Relaxed structures: LaPt3Sb

Films of LaPt3Sb with (100) faces were cut to different thicknesses. Each has the bulk's composition, and bare surfaces. Indices refer to the conventional cell of the ordered crystal (I4mm). The in-plane lattice was held at the bulk's, and all atoms relaxed.

LaPt3Sb (I4mm), relaxed in r2SCAN+D3(BJ):
{"group": "I4mm", "cell": {"a": 4.187, "c": 11.783}, "sites": [["La", "2a", 0, 0, 0.0197], ["Pt", "2a", 0, 0, 0.5905], ["Pt", "4b", 0, 0.5, 0.2431], ["Sb", "2a", 0, 0, 0.3748]]}

The (100) surface of LaPt3Sb (I4mm), 6.2 Å film, relaxed in r2SCAN:
15
Lattice="11.8148 0 0 0 4.2164 0 0 0 17.1588" pbc="T T F"
Sb 10.254 2.108 5.664
Pt 0.852 2.108 6.499
La 6.954 2.108 6.462
Pt 9.047 0 6.839
Pt 2.364 0 6.854
Sb 4.314 0 8.579
Pt 6.846 0 8.579
La 11.726 0 8.579
Pt 2.81 2.108 8.579
Pt 8.857 2.108 8.579
Pt 2.364 0 10.305
Pt 9.047 0 10.32
Pt 0.852 2.108 10.66
La 6.954 2.108 10.697
Sb 10.254 2.108 11.494

The (100) surface of LaPt3Sb (I4mm), 6.2 Å film, relaxed in PBEsol:
15
Lattice="11.8382 0 0 0 4.1591 0 0 0 17.1588" pbc="T T F"
Sb 10.277 2.08 5.7
Pt 0.85 2.08 6.514
La 6.98 2.08 6.481
Pt 9.057 0 6.84
Pt 2.352 0 6.875
Sb 4.337 0 8.579
Pt 6.878 0 8.579
La 11.742 0 8.579
Pt 2.787 2.08 8.579
Pt 8.903 2.08 8.579
Pt 2.352 0 10.284
Pt 9.057 0 10.319
Pt 0.85 2.08 10.644
La 6.98 2.08 10.678
Sb 10.277 2.08 11.459

The (100) surface of LaPt3Sb (I4mm), 6.2 Å film, relaxed in r2SCAN+D3(BJ):
15
Lattice="11.7843 0 0 0 4.1863 0 0 0 17.1588" pbc="T T F"
Sb 10.225 2.093 5.646
Pt 0.842 2.093 6.502
La 6.923 2.093 6.458
Pt 2.376 0 6.843
Pt 9.023 0 6.832
Sb 4.311 0 8.579
Pt 6.835 0 8.579
La 11.697 0 8.579
Pt 2.799 2.093 8.579
Pt 8.833 2.093 8.579
Pt 2.376 0 10.315
Pt 9.023 0 10.327
Pt 0.842 2.093 10.657
La 6.923 2.093 10.701
Sb 10.225 2.093 11.513

The (100) surface of LaPt3Sb (I4mm), 8.3 Å film, relaxed in r2SCAN:
20
Lattice="11.8148 0 0 0 4.2164 0 0 0 19.2381" pbc="T T F"
Sb 10.117 2.108 5.707
Pt 0.709 2.108 6.526
La 6.926 2.108 6.741
Pt 2.069 0 6.985
Pt 9.153 0 7.006
Sb 4.577 0 7.907
Pt 3.092 2.108 8.422
La 11.592 0 8.659
Pt 7.089 0 8.83
Pt 8.976 2.108 8.853
Pt 3.069 0 10.385
Pt 1.181 2.108 10.408
La 5.684 2.108 10.579
Pt 8.999 0 10.816
Sb 10.484 2.108 11.332
Pt 3.246 2.108 12.233
Pt 7.976 2.108 12.253
La 1.018 0 12.497
Pt 6.616 0 12.713
Sb 4.21 0 13.531

The (100) surface of LaPt3Sb (I4mm), 8.3 Å film, relaxed in PBEsol:
20
Lattice="11.8382 0 0 0 4.1591 0 0 0 19.2381" pbc="T T F"
Sb 10.184 2.08 5.852
Pt 0.734 2.08 6.665
La 6.959 2.08 6.766
Pt 9.136 0 7.068
Pt 2.017 0 7.294
Sb 4.669 0 7.697
Pt 3.215 2.08 8.499
La 11.494 0 8.78
Pt 7.078 0 8.888
Pt 8.939 2.08 8.907
Pt 3.02 0 10.331
Pt 1.159 2.08 10.35
La 5.575 2.08 10.458
Pt 9.134 0 10.739
Sb 10.588 2.08 11.542
Pt 7.936 2.08 11.944
Pt 3.217 2.08 12.17
La 1.04 0 12.473
Pt 6.653 0 12.573
Sb 4.265 0 13.386

The (100) surface of LaPt3Sb (I4mm), 8.3 Å film, relaxed in r2SCAN+D3(BJ):
20
Lattice="11.7843 0 0 0 4.1863 0 0 0 19.2381" pbc="T T F"
Sb 10.085 2.093 5.689
Pt 0.695 2.093 6.529
La 6.905 2.093 6.734
Pt 2.072 0 6.981
Pt 9.126 0 7.008
Sb 4.573 0 7.901
Pt 3.086 2.093 8.429
La 11.561 0 8.661
Pt 7.069 0 8.837
Pt 8.959 2.093 8.858
Pt 3.067 0 10.38
Pt 1.177 2.093 10.401
La 5.669 2.093 10.577
Pt 8.979 0 10.809
Sb 10.465 2.093 11.337
Pt 3.234 2.093 12.23
Pt 7.964 2.093 12.257
La 1.013 0 12.505
Pt 6.588 0 12.71
Sb 4.193 0 13.549

The (100) surface of LaPt3Sb (I4mm), 10.4 Å film, relaxed in r2SCAN:
25
Lattice="11.8148 0 0 0 4.2164 0 0 0 21.3175" pbc="T T F"
Sb 10.252 2.108 5.675
Pt 0.888 2.108 6.433
La 6.983 2.108 6.397
Pt 2.44 0 6.76
Pt 9.124 0 6.931
La 0.028 0 8.41
Sb 4.351 0 8.45
Pt 6.873 0 8.469
Pt 2.832 2.108 8.519
Pt 8.683 2.108 8.675
Pt 2.937 0 10.659
Pt 8.654 0 10.659
Pt 1.12 2.108 10.659
La 6.149 2.108 10.659
Sb 10.394 2.108 10.659
Pt 8.683 2.108 12.642
Pt 6.873 0 12.848
Pt 2.832 2.108 12.799
La 0.028 0 12.907
Sb 4.351 0 12.868
Pt 9.124 0 14.387
Pt 2.44 0 14.558
Pt 0.888 2.108 14.884
La 6.983 2.108 14.921
Sb 10.252 2.108 15.643

The (100) surface of LaPt3Sb (I4mm), 10.4 Å film, relaxed in PBEsol:
25
Lattice="11.8382 0 0 0 4.1591 0 0 0 21.3175" pbc="T T F"
Sb 10.289 2.08 5.763
La 7.021 2.08 6.416
Pt 0.9 2.08 6.488
Pt 2.44 0 6.812
Pt 9.126 0 6.965
La 0.039 0 8.452
Sb 4.374 0 8.475
Pt 6.894 0 8.488
Pt 2.811 2.08 8.568
Pt 8.698 2.08 8.699
Pt 2.915 0 10.659
Pt 8.656 0 10.659
Pt 1.101 2.08 10.659
La 6.157 2.08 10.659
Sb 10.411 2.08 10.659
Pt 8.698 2.08 12.618
Pt 2.811 2.08 12.749
Sb 4.374 0 12.842
Pt 6.894 0 12.83
La 0.039 0 12.865
Pt 9.126 0 14.353
Pt 2.44 0 14.505
Pt 0.9 2.08 14.83
La 7.021 2.08 14.901
Sb 10.289 2.08 15.555

The (100) surface of LaPt3Sb (I4mm), 10.4 Å film, relaxed in r2SCAN+D3(BJ):
25
Lattice="11.7843 0 0 0 4.1863 0 0 0 21.3175" pbc="T T F"
Sb 10.222 2.093 5.678
Pt 0.884 2.093 6.441
La 6.944 2.093 6.408
Pt 2.449 0 6.758
Pt 9.095 0 6.935
La 0.03 0 8.419
Sb 4.347 0 8.45
Pt 6.86 0 8.487
Pt 2.823 2.093 8.533
Pt 8.669 2.093 8.681
Pt 2.935 0 10.659
Pt 8.643 0 10.659
Pt 1.115 2.093 10.659
La 6.108 2.093 10.659
Sb 10.37 2.093 10.659
Pt 8.669 2.093 12.636
Pt 6.86 0 12.83
Pt 2.823 2.093 12.784
La 0.03 0 12.898
Sb 4.347 0 12.867
Pt 9.095 0 14.383
Pt 2.449 0 14.56
Pt 0.884 2.093 14.877
La 6.944 2.093 14.909
Sb 10.222 2.093 15.639

The (100) surface of LaPt3Sb (I4mm), 12.5 Å film, relaxed in r2SCAN:
30
Lattice="11.8148 0 0 0 4.2164 0 0 0 23.3969" pbc="T T F"
Sb 10.239 2.108 5.653
Pt 0.868 2.108 6.427
La 6.972 2.108 6.402
Pt 2.41 0 6.774
Pt 9.114 0 6.889
Sb 4.376 0 8.404
La 11.805 0 8.418
Pt 6.906 0 8.483
Pt 2.838 2.108 8.528
Pt 8.735 2.108 8.643
Pt 2.884 0 10.589
Pt 8.747 0 10.649
Pt 1.078 2.108 10.624
La 6.175 2.108 10.652
Sb 10.346 2.108 10.728
La 0.268 0 12.745
Sb 4.439 0 12.669
Pt 2.84 2.108 12.748
Pt 6.986 0 12.773
Pt 8.791 2.108 12.808
Pt 2.828 0 14.753
Pt 8.745 0 14.869
Pt 0.999 2.108 14.914
La 5.897 2.108 14.979
Sb 10.283 2.108 14.993
Pt 3.207 2.108 16.508
Pt 8.318 2.108 16.623
La 1.065 0 16.995
Pt 6.776 0 16.969
Sb 4.331 0 17.744

The (100) surface of LaPt3Sb (I4mm), 12.5 Å film, relaxed in PBEsol:
30
Lattice="11.8382 0 0 0 4.1591 0 0 0 23.3969" pbc="T T F"
Sb 10.276 2.08 5.743
La 7.016 2.08 6.44
Pt 0.878 2.08 6.493
Pt 2.412 0 6.835
Pt 9.126 0 6.942
Sb 4.4 0 8.44
Pt 6.931 0 8.516
La 11.832 0 8.47
Pt 2.82 2.08 8.584
Pt 8.758 2.08 8.685
Pt 2.862 0 10.605
Pt 1.067 2.08 10.64
Pt 8.742 0 10.678
La 6.187 2.08 10.653
Sb 10.372 2.08 10.747
La 0.268 0 12.744
Sb 4.453 0 12.65
Pt 2.823 2.08 12.719
Pt 6.986 0 12.757
Pt 8.781 2.08 12.792
Pt 2.838 0 14.711
Pt 8.739 0 14.813
Pt 1.012 2.08 14.881
La 5.913 2.08 14.927
Sb 10.32 2.08 14.957
Pt 3.207 2.08 16.455
Pt 8.331 2.08 16.561
Pt 6.797 0 16.904
La 1.097 0 16.957
Sb 4.357 0 17.654

The (100) surface of LaPt3Sb (I4mm), 12.5 Å film, relaxed in r2SCAN+D3(BJ):
30
Lattice="11.7843 0 0 0 4.1863 0 0 0 23.3969" pbc="T T F"
Sb 10.205 2.093 5.665
Pt 0.862 2.093 6.439
La 6.93 2.093 6.425
Pt 2.418 0 6.778
Pt 9.084 0 6.905
Sb 4.374 0 8.41
La 11.776 0 8.431
Pt 6.893 0 8.512
Pt 2.831 2.093 8.543
Pt 8.72 2.093 8.66
Pt 2.885 0 10.593
Pt 1.076 2.093 10.624
Pt 8.727 0 10.664
La 6.143 2.093 10.66
Sb 10.327 2.093 10.729
La 0.25 0 12.737
Sb 4.435 0 12.668
Pt 2.835 2.093 12.733
Pt 6.968 0 12.773
Pt 8.777 2.093 12.804
Pt 2.828 0 14.737
Pt 8.724 0 14.854
Pt 1.001 2.093 14.885
La 5.884 2.093 14.966
Sb 10.266 2.093 14.987
Pt 3.192 2.093 16.492
Pt 8.311 2.093 16.619
La 1.038 0 16.972
Pt 6.754 0 16.958
Sb 4.313 0 17.732
